Relaxed structures from a DFT study of Mn on Ga's site at the threading mixed (a+c) dislocation in GaN (P63mc)

They can include metastable forms and reference structures, such as a clean host or a free molecule. Learned potentials proposed many of the starting structures, and made any amorphous part.

The defect in the dipole's cell (Ga335MnN336, charge -1, net moment 5 μB), relaxed in r2SCAN:
672
Lattice="19.2073 -19.3712 2.4399 18.9034 19.3712 -3.2153 0 0 10.3674" pbc="T T T"
N 16.963 11.994 -1.859
N 21.712 9.215 -1.773
N 20.175 11.985 -1.751
N 23.34 11.995 -1.789
N 15.5 14.843 -1.774
Ga 13.682 10.173 -1.557
N 18.739 14.77 -1.641
N 21.929 14.763 -1.628
Ga 28.042 7.448 -1.507
Ga 26.451 10.162 -1.37
N 20.635 17.536 -1.421
N 17.459 17.571 -1.427
Ga 16.894 10.122 -1.272
Ga 15.344 12.951 -1.309
Ga 24.913 7.425 -1.201
Ga 23.3 10.159 -1.177
Ga 24.94 12.915 -1.182
Ga 26.619 4.716 -1.129
Ga 18.547 7.352 -1.14
Ga 21.757 7.389 -1.084
Ga 20.115 10.134 -1.145
Ga 18.575 12.9 -1.119
Ga 21.776 12.907 -1.083
Ga 17.15 15.695 -0.983
Ga 20.335 4.614 -0.914
Ga 23.51 4.648 -0.94
Ga 20.362 15.671 -0.928
Ga 28.59 2.086 -0.801
Ga 25.458 1.912 -0.7
Ga 19.082 18.449 -0.703
Ga 35.344 0.984 -0.62
Ga 32.204 1.267 -0.619
Ga 19.14 1.824 -0.625
Ga 22.301 1.865 -0.636
Ga 30.323 -0.517 -0.507
Ga 27.367 -0.812 -0.353
N 32.567 4.786 -0.369
Ga 24.223 -0.891 -0.332
N 7.08 4.638 -0.279
Ga 12.85 0.538 -0.126
Ga 34.169 3.787 -0.113
N 10.355 4.573 -0.111
N 8.86 7.391 -0.065
Ga 26.227 -3.635 0.001
Ga 9.883 0.84 0.032
Ga 6.734 0.911 0.042
Ga 3.57 0.919 0.056
N 10.522 10.196 0.09
N 31.416 -4.37 0.201
Ga 29.545 -3.58 0.225
N 12.12 7.319 0.22
Ga 16.793 -3.799 0.317
Ga 5.445 3.695 0.265
Ga 8.655 3.664 0.332
N 29.556 4.796 0.269
N 13.723 4.405 0.409
N 27.981 7.47 0.433
N 13.726 10.173 0.419
Ga 7.21 6.469 0.453
Ga 11.928 3.577 0.56
Ga 10.429 6.415 0.64
N 15.33 7.282 0.592
N 26.407 10.184 0.574
Ga 31.307 -6.267 0.712
N 12.204 -4.772 0.727
Ga 31.191 4.067 0.719
N 24.891 7.419 0.745
N 16.919 10.124 0.694
N 15.379 12.969 0.662
Ga 15.399 -6.587 0.835
N 26.593 4.691 0.813
N 18.565 7.332 0.824
N 20.116 10.136 0.813
N 23.279 10.168 0.773
N 18.576 12.917 0.841
N 24.896 12.946 0.767
N 10.643 -7.436 0.886
N 17.127 4.504 0.927
Ga 29.607 6.6 0.886
N 21.759 7.376 0.87
Ga 12.083 9.209 0.864
N 21.753 12.929 0.87
N 33.488 -1.659 1.014
N 20.36 4.582 1.047
N 23.521 4.624 1.012
Ga 13.674 6.292 1.019
N 17.137 15.727 0.98
N 20.33 15.705 1.029
Ga 13.844 -9.27 1.074
Ga 28.019 9.272 1.062
Ga 13.694 12.054 1.074
N 7.552 -7.387 1.238
Ga 13.846 -4.062 1.187
Ga 33.074 -3.56 1.22
N 28.642 2.007 1.15
Ga 15.275 9.178 1.19
Ga 12.277 -6.584 1.336
N 9.227 -4.666 1.269
N 35.356 1.03 1.339
N 32.228 1.348 1.321
N 19.166 1.78 1.334
N 22.329 1.834 1.321
N 25.489 1.877 1.258
Ga 26.502 6.532 1.313
Ga 24.878 9.25 1.342
N 19.043 18.493 1.251
N 30.297 -0.536 1.423
N 16.009 1.637 1.351
Ga 28.195 3.834 1.405
Ga 16.951 6.402 1.404
Ga 18.508 9.203 1.407
Ga 16.93 11.987 1.359
Ga 23.34 11.993 1.444
Ga 15.437 14.807 1.412
Ga 10.692 -9.24 1.501
N 6.163 -4.608 1.499
Ga 20.188 6.452 1.549
Ga 23.37 6.48 1.519
Ga 21.715 9.227 1.457
Ga 20.156 11.979 1.475
N 11.202 -1.987 1.564
N 24.238 -0.924 1.622
N 27.366 -0.849 1.596
Ga 15.599 3.512 1.583
Ga 18.703 14.747 1.574
Ga 21.904 14.747 1.6
N 8.059 -1.851 1.686
N 14.762 -1.367 1.704
N 17.901 -1.058 1.721
N 21.078 -0.965 1.657
Ga 18.808 3.653 1.742
Ga 25.136 3.734 1.678
Ga 9.164 -6.505 1.781
N 4.898 -1.832 1.765
Ga 35.136 -0.863 1.754
N 12.832 0.567 1.804
Ga 21.996 3.698 1.766
N 34.143 3.87 1.821
Ga 17.424 17.534 1.794
Ga 20.601 17.513 1.804
Ga 10.831 -3.824 1.851
N 23.025 -3.712 1.934
Ga 32.117 -0.591 1.88
N 19.87 -3.75 2.017
N 26.226 -3.675 1.96
N 3.595 0.942 2.011
N 6.758 0.938 1.997
N 9.897 0.88 1.984
Ga 23.967 0.949 2.038
Ga 27.149 1.032 1.976
Ga 30.345 1.441 2.014
N 23.071 -14.725 2.126
Ga 7.767 -3.709 2.137
Ga 17.668 0.831 2.102
Ga 20.805 0.91 2.074
Ga 33.843 2.013 2.129
N 19.903 -14.718 2.195
N 21.621 -6.488 2.184
N 24.814 -6.462 2.16
N 29.481 -3.56 2.161
Ga 14.654 0.577 2.249
N 5.468 3.717 2.223
N 21.63 -11.98 2.271
N 24.827 -11.971 2.251
N 23.268 -9.227 2.257
N 26.485 -9.202 2.313
N 28.056 -6.409 2.302
N 16.77 -3.883 2.254
Ga 4.632 -3.692 2.259
Ga 29.04 -1.674 2.33
N 8.685 3.697 2.295
N 16.785 -14.652 2.39
N 18.475 -11.966 2.435
N 20.093 -9.247 2.359
N 18.473 -6.538 2.372
Ga 19.555 -1.884 2.436
Ga 22.716 -1.841 2.375
Ga 25.88 -1.794 2.361
Ga 12.878 -1.4 2.406
Ga 9.706 -1.004 2.387
N 7.23 6.483 2.413
Ga 19.61 -18.45 2.532
Ga 16.392 -2.036 2.532
Ga 3.347 -0.925 2.495
Ga 6.521 -0.931 2.454
N 11.959 3.594 2.516
N 31.069 3.773 2.536
N 16.937 -9.255 2.622
N 10.463 6.428 2.606
Ga 21.477 -15.684 2.728
N 31.349 -6.323 2.696
Ga 21.49 -4.623 2.683
Ga 24.664 -4.585 2.651
Ga 11.562 1.7 2.715
Ga 2.043 1.845 2.738
Ga 5.211 1.849 2.714
Ga 8.385 1.817 2.727
Ga 18.339 -15.673 2.843
N 15.335 -11.934 2.758
Ga 23.239 -7.371 2.838
N 15.34 -6.56 2.774
Ga 27.912 -4.502 2.764
N 29.544 6.543 2.824
N 12.118 9.196 2.836
Ga 20.064 -12.918 2.944
Ga 23.224 -12.908 2.853
Ga 21.698 -10.153 2.937
Ga 24.876 -10.125 2.908
Ga 20.09 -7.41 2.949
Ga 26.446 -7.327 2.888
Ga 18.388 -4.683 2.857
Ga 7.098 4.613 2.943
Ga 32.674 4.689 2.877
Ga 28.086 -10.113 3.03
N 13.787 -9.239 3.015
N 13.727 -3.781 3.005
N 13.736 6.297 2.998
N 27.97 9.245 3.003
N 13.727 12.067 3.041
Ga 18.553 -10.162 3.12
Ga 29.683 -7.277 3.127
Ga 10.36 4.533 3.101
Ga 16.939 -12.884 3.183
N 12.203 -11.894 3.204
Ga 16.969 -7.44 3.236
N 33.115 -3.535 3.208
Ga 8.848 7.379 3.152
N 15.31 9.172 3.161
N 12.214 -6.528 3.276
Ga 15.318 -4.722 3.33
N 28.096 3.747 3.342
N 26.446 6.49 3.257
N 24.851 9.234 3.289
Ga 10.483 10.194 3.307
N 16.958 11.999 3.326
N 10.636 -9.206 3.442
Ga 31.361 -4.454 3.352
N 16.979 6.379 3.37
Ga 12.08 7.304 3.43
N 18.526 9.196 3.368
N 21.711 9.216 3.41
N 20.174 11.985 3.433
N 23.34 11.995 3.394
N 15.499 14.853 3.395
Ga 15.414 -10.143 3.451
N 15.54 3.52 3.523
Ga 29.7 4.745 3.513
N 20.179 6.428 3.506
N 23.336 6.45 3.47
N 18.742 14.769 3.536
Ga 13.83 -12.803 3.601
N 25.067 3.683 3.624
Ga 13.763 4.423 3.646
Ga 13.678 10.176 3.635
N 21.93 14.762 3.554
Ga 13.84 -7.445 3.673
N 9.105 -6.464 3.725
N 35.102 -0.819 3.707
N 18.766 3.621 3.701
N 21.944 3.656 3.72
Ga 28.042 7.448 3.677
N 10.736 -3.741 3.786
N 32.082 -0.57 3.818
Ga 15.297 7.297 3.803
Ga 26.451 10.162 3.814
N 20.635 17.537 3.761
N 17.459 17.577 3.756
Ga 12.265 -10.108 3.873
N 27.077 0.98 3.935
Ga 16.892 10.124 3.912
Ga 15.335 12.954 3.88
Ga 12.351 -4.728 3.973
N 20.748 0.861 4.027
N 23.9 0.897 3.994
N 30.284 1.352 3.953
Ga 18.546 7.353 4.044
Ga 24.912 7.425 3.983
Ga 20.114 10.135 4.039
Ga 23.299 10.159 4.007
Ga 24.94 12.915 4.002
Ga 10.708 -7.417 4.13
N 7.702 -3.661 4.082
N 17.618 0.789 4.052
N 33.838 2.093 4.078
Ga 17.083 4.558 4.14
Ga 26.619 4.716 4.055
Ga 21.756 7.389 4.099
Ga 18.575 12.9 4.066
Ga 21.776 12.907 4.1
N 4.583 -3.653 4.21
Ga 33.448 -1.755 4.222
N 14.616 0.548 4.182
Ga 23.509 4.648 4.244
Ga 17.176 15.702 4.209
N 22.657 -1.892 4.329
N 25.819 -1.848 4.315
N 28.956 -1.748 4.283
N 12.824 -1.328 4.342
N 9.647 -0.953 4.346
Ga 20.334 4.614 4.27
Ga 20.367 15.672 4.256
N 19.5 -1.939 4.39
N 3.299 -0.883 4.449
N 6.464 -0.885 4.41
Ga 28.588 2.086 4.382
N 19.631 -18.421 4.488
Ga 7.576 -7.387 4.478
Ga 9.255 -4.692 4.512
N 16.387 -2.114 4.483
Ga 22.299 1.866 4.548
Ga 25.454 1.913 4.482
Ga 19.087 18.453 4.482
N 21.432 -4.665 4.635
N 24.62 -4.623 4.61
Ga 35.329 0.969 4.557
Ga 32.197 1.258 4.564
Ga 15.986 1.715 4.573
Ga 19.139 1.824 4.558
N 21.494 -15.662 4.681
Ga 6.154 -4.623 4.734
N 27.868 -4.561 4.722
Ga 30.308 -0.522 4.683
N 11.5 1.781 4.673
N 1.997 1.887 4.692
N 5.168 1.889 4.669
N 8.345 1.864 4.683
N 18.344 -15.642 4.793
N 23.231 -12.894 4.808
N 23.212 -7.39 4.792
N 18.308 -4.741 4.801
Ga 11.149 -2.073 4.798
Ga 27.349 -0.808 4.829
N 32.567 4.785 4.814
N 20.055 -12.902 4.894
N 21.68 -10.153 4.888
N 24.876 -10.127 4.865
N 20.041 -7.431 4.897
N 26.436 -7.351 4.851
Ga 8.027 -1.884 4.912
Ga 14.734 -1.284 4.941
Ga 17.882 -0.996 4.943
Ga 21.055 -0.927 4.884
Ga 24.214 -0.891 4.851
N 7.078 4.637 4.904
N 28.103 -10.122 4.996
Ga 4.867 -1.855 4.992
N 16.911 -12.86 5.124
N 18.517 -10.162 5.065
N 29.697 -7.31 5.096
Ga 12.85 0.538 5.058
Ga 34.167 3.781 5.07
N 10.354 4.572 5.072
N 8.857 7.387 5.119
Ga 18.09 -17.508 5.249
N 16.899 -7.47 5.179
Ga 19.858 -3.711 5.25
Ga 23.002 -3.68 5.163
Ga 26.195 -3.638 5.188
Ga 9.882 0.84 5.216
Ga 3.567 0.918 5.239
Ga 6.732 0.911 5.226
N 15.2 -4.812 5.268
N 31.211 -4.431 5.261
N 10.513 10.185 5.277
Ga 19.952 -14.757 5.43
Ga 23.105 -14.753 5.355
N 15.359 -10.158 5.392
Ga 21.622 -6.462 5.417
Ga 24.798 -6.433 5.386
Ga 29.435 -3.561 5.375
Ga 5.443 3.694 5.449
N 12.12 7.317 5.403
N 13.766 -12.837 5.541
Ga 21.66 -11.992 5.504
Ga 24.838 -11.979 5.477
Ga 23.275 -9.216 5.487
Ga 26.473 -9.193 5.535
Ga 28.018 -6.38 5.523
Ga 16.791 -3.799 5.501
Ga 8.654 3.664 5.516
N 29.556 4.798 5.451
Ga 16.857 -14.709 5.63
Ga 20.12 -9.239 5.596
N 13.765 -7.479 5.613
Ga 18.495 -6.51 5.613
N 13.723 4.404 5.593
Ga 7.209 6.467 5.637
N 27.981 7.47 5.617
N 13.731 10.167 5.605
Ga 18.527 -11.987 5.674
Ga 11.928 3.576 5.743
N 12.203 -10.135 5.812
Ga 10.428 6.414 5.823
N 15.332 7.279 5.776
N 26.407 10.183 5.758
N 15.381 12.977 5.845
Ga 16.986 -9.267 5.863
Ga 31.259 -6.294 5.917
N 12.203 -4.772 5.911
Ga 31.191 4.068 5.901
N 24.891 7.42 5.929
N 16.92 10.124 5.878
Ga 15.403 -11.971 5.999
Ga 15.398 -6.587 6.019
N 26.592 4.693 5.996
N 18.565 7.331 6.008
Ga 12.083 9.209 6.044
N 20.117 10.135 5.996
N 23.28 10.167 5.957
N 18.58 12.917 6.025
N 24.898 12.946 5.951
N 10.643 -7.436 6.069
N 17.127 4.503 6.111
Ga 29.608 6.601 6.069
N 21.759 7.376 6.053
N 21.755 12.928 6.054
N 33.492 -1.627 6.189
N 20.36 4.582 6.23
N 23.519 4.625 6.195
Ga 13.674 6.292 6.203
Ga 28.019 9.273 6.245
Ga 13.674 12.071 6.241
N 17.179 15.732 6.166
N 20.344 15.706 6.212
Ga 13.844 -9.27 6.258
N 28.639 2.014 6.332
Ga 12.273 -11.933 6.447
N 7.551 -7.387 6.421
Ga 13.846 -4.062 6.371
N 25.484 1.882 6.44
Ga 15.275 9.177 6.372
N 19.057 18.498 6.435
Ga 12.276 -6.584 6.52
N 9.227 -4.666 6.452
N 35.358 1.043 6.516
N 32.229 1.356 6.502
N 16.008 1.637 6.535
N 19.165 1.78 6.518
N 22.327 1.835 6.505
Ga 26.502 6.534 6.497
Ga 24.879 9.25 6.526
Ga 16.928 11.987 6.54
Ga 33.241 -3.487 6.569
N 30.29 -0.519 6.61
Ga 28.194 3.839 6.587
Ga 16.951 6.401 6.588
Ga 18.508 9.202 6.59
Ga 21.716 9.226 6.641
Ga 23.341 11.992 6.628
Ga 15.487 14.808 6.63
Ga 10.692 -9.241 6.685
N 6.163 -4.608 6.682
N 11.201 -1.986 6.748
Ga 20.188 6.452 6.732
Ga 23.37 6.481 6.703
Ga 20.158 11.977 6.659
N 21.075 -0.965 6.841
N 24.232 -0.922 6.806
N 27.348 -0.831 6.775
Ga 15.598 3.512 6.767
Ga 18.724 14.745 6.764
Ga 21.913 14.746 6.785
N 8.059 -1.851 6.869
N 4.898 -1.832 6.948
N 14.761 -1.368 6.888
N 17.9 -1.058 6.905
Ga 35.151 -0.839 6.943
Ga 18.807 3.653 6.926
Ga 25.134 3.737 6.862
Ga 9.164 -6.505 6.965
Ga 10.831 -3.824 7.035
N 12.832 0.567 6.987
Ga 21.995 3.699 6.95
N 34.143 3.873 7.005
Ga 17.442 17.538 6.98
Ga 20.609 17.513 6.989
N 23.017 -3.712 7.119
N 26.205 -3.671 7.147
Ga 32.108 -0.577 7.071
N 18.044 -17.457 7.203
N 19.867 -3.751 7.201
N 3.595 0.943 7.195
N 6.758 0.939 7.18
N 9.896 0.88 7.168
Ga 23.966 0.951 7.222
Ga 27.144 1.042 7.16
Ga 30.344 1.455 7.198
N 23.069 -14.726 7.31
N 24.811 -6.462 7.344
Ga 7.768 -3.709 7.32
N 29.403 -3.506 7.283
Ga 17.668 0.83 7.286
Ga 20.804 0.91 7.258
Ga 33.844 2.018 7.315
N 19.9 -14.721 7.379
N 24.826 -11.971 7.435
N 23.266 -9.227 7.441
N 21.619 -6.489 7.368
N 16.768 -3.883 7.438
Ga 4.633 -3.692 7.442
Ga 14.653 0.577 7.432
N 5.469 3.718 7.407
N 21.629 -11.981 7.455
N 20.092 -9.248 7.543
N 26.484 -9.202 7.497
N 28.053 -6.4 7.489
Ga 25.875 -1.79 7.544
Ga 29.018 -1.655 7.506
N 8.685 3.698 7.479
N 16.782 -14.655 7.573
N 18.474 -11.968 7.619
N 18.472 -6.539 7.556
Ga 19.553 -1.884 7.62
Ga 22.713 -1.841 7.559
Ga 12.878 -1.4 7.59
Ga 9.705 -1.004 7.57
Ga 6.521 -0.931 7.638
N 7.232 6.486 7.597
Ga 19.604 -18.453 7.715
Ga 16.391 -2.036 7.716
Ga 3.348 -0.924 7.678
N 11.958 3.595 7.7
N 31.069 3.775 7.718
N 16.937 -9.256 7.805
Ga 24.657 -4.585 7.837
N 10.464 6.43 7.79
Ga 21.475 -15.685 7.911
N 15.335 -11.935 7.941
N 31.34 -6.365 7.865
Ga 21.487 -4.623 7.868
Ga 27.915 -4.485 7.946
Ga 11.562 1.7 7.899
Ga 2.044 1.847 7.922
Ga 5.212 1.85 7.898
Ga 8.385 1.818 7.91
Ga 18.335 -15.678 8.026
Ga 23.223 -12.908 8.037
Ga 23.239 -7.372 8.021
N 15.339 -6.56 7.957
Ga 18.387 -4.684 8.041
N 29.544 6.543 8.008
N 12.12 9.196 8.019
Ga 20.062 -12.92 8.128
Ga 21.697 -10.154 8.121
Ga 24.876 -10.125 8.091
Ga 20.089 -7.411 8.133
Ga 26.448 -7.323 8.07
Ga 7.099 4.615 8.126
Ga 32.674 4.69 8.061
Ga 28.083 -10.117 8.216
N 13.787 -9.239 8.198
N 13.727 -3.781 8.189
N 13.736 6.297 8.181
N 27.97 9.245 8.187
N 13.736 12.059 8.224
Ga 18.553 -10.163 8.304
Ga 29.698 -7.275 8.307
Ga 10.36 4.534 8.285
Ga 8.851 7.384 8.336
N 15.313 9.169 8.346
Ga 16.938 -12.887 8.366
N 12.204 -11.894 8.388
Ga 16.969 -7.441 8.42
N 26.446 6.49 8.441
N 12.214 -6.528 8.459
Ga 15.318 -4.722 8.514
Mn 31.301 -4.307 8.454
N 33.249 -3.454 8.481
N 28.096 3.748 8.526
N 24.852 9.234 8.473
Ga 10.495 10.205 8.486
Ga 15.414 -10.144 8.635
N 10.637 -9.207 8.626
N 16.98 6.378 8.554
Ga 12.08 7.305 8.612
N 18.527 9.195 8.552
N 15.54 3.519 8.706
Ga 29.7 4.745 8.698
N 20.18 6.427 8.69
N 23.337 6.449 8.653
Ga 13.831 -12.804 8.785
N 25.067 3.683 8.809
Ga 13.762 4.423 8.829
Ga 13.84 -7.446 8.857
N 9.106 -6.464 8.908
N 35.139 -0.786 8.892
N 18.767 3.621 8.885
N 21.945 3.656 8.904
N 10.737 -3.741 8.97
N 32.102 -0.556 9.003
Ga 15.297 7.295 8.986
Ga 12.266 -10.108 9.056
N 27.081 0.981 9.121
N 30.291 1.361 9.139
Ga 12.351 -4.729 9.157
N 17.619 0.789 9.236
N 20.75 0.861 9.212
N 23.903 0.897 9.178
Ga 10.709 -7.418 9.313
N 7.704 -3.66 9.266
N 33.846 2.1 9.264
Ga 17.084 4.557 9.323
N 4.588 -3.653 9.394
Ga 33.498 -1.714 9.421
N 14.617 0.548 9.366
N 22.663 -1.891 9.514
N 25.832 -1.846 9.501
N 28.977 -1.744 9.469
N 12.825 -1.328 9.526
N 9.648 -0.953 9.53
N 19.503 -1.939 9.575
N 3.305 -0.882 9.633
N 6.467 -0.885 9.594
N 19.631 -18.418 9.671
Ga 7.577 -7.387 9.662
Ga 9.256 -4.692 9.696
N 16.389 -2.114 9.667
N 21.44 -4.664 9.82
N 24.641 -4.619 9.797
Ga 15.986 1.714 9.757
N 21.495 -15.66 9.865
Ga 6.157 -4.624 9.918
N 27.936 -4.546 9.926
N 11.501 1.781 9.857
N 2.002 1.889 9.876
N 5.171 1.89 9.853
N 8.347 1.864 9.867
N 18.345 -15.638 9.975
N 23.232 -12.892 9.992
N 24.879 -10.123 10.049
N 23.217 -7.387 9.976
N 26.448 -7.343 10.035
N 18.311 -4.741 9.985
Ga 11.15 -2.073 9.981
N 20.056 -12.901 10.077
N 21.682 -10.151 10.072
N 20.044 -7.429 10.08
Ga 8.028 -1.884 10.096
Ga 14.735 -1.284 10.125
Ga 17.884 -0.996 10.127
Ga 21.059 -0.927 10.068
N 18.518 -10.161 10.249
N 28.109 -10.114 10.183
Ga 4.871 -1.855 10.176
N 16.911 -12.859 10.308
N 29.727 -7.285 10.289
Ga 23.013 -3.679 10.346
Ga 18.093 -17.502 10.433
N 16.901 -7.469 10.363
Ga 19.862 -3.711 10.433
Ga 23.105 -14.752 10.538
N 15.201 -4.812 10.451
Ga 19.954 -14.755 10.613
N 15.359 -10.157 10.576
Ga 21.625 -6.462 10.6
Ga 24.806 -6.431 10.57
N 13.766 -12.836 10.725
Ga 21.662 -11.99 10.688
Ga 24.839 -11.976 10.66
Ga 23.277 -9.214 10.671
Ga 26.477 -9.188 10.718
Ga 28.036 -6.378 10.704
Ga 16.858 -14.706 10.814
Ga 20.121 -9.238 10.78
N 13.766 -7.479 10.797
Ga 18.497 -6.51 10.796
Ga 18.527 -11.986 10.858
N 12.204 -10.135 10.996
Ga 16.986 -9.266 11.047
Ga 15.403 -11.971 11.182
Ga 12.273 -11.933 11.631
N 18.054 -17.447 12.387
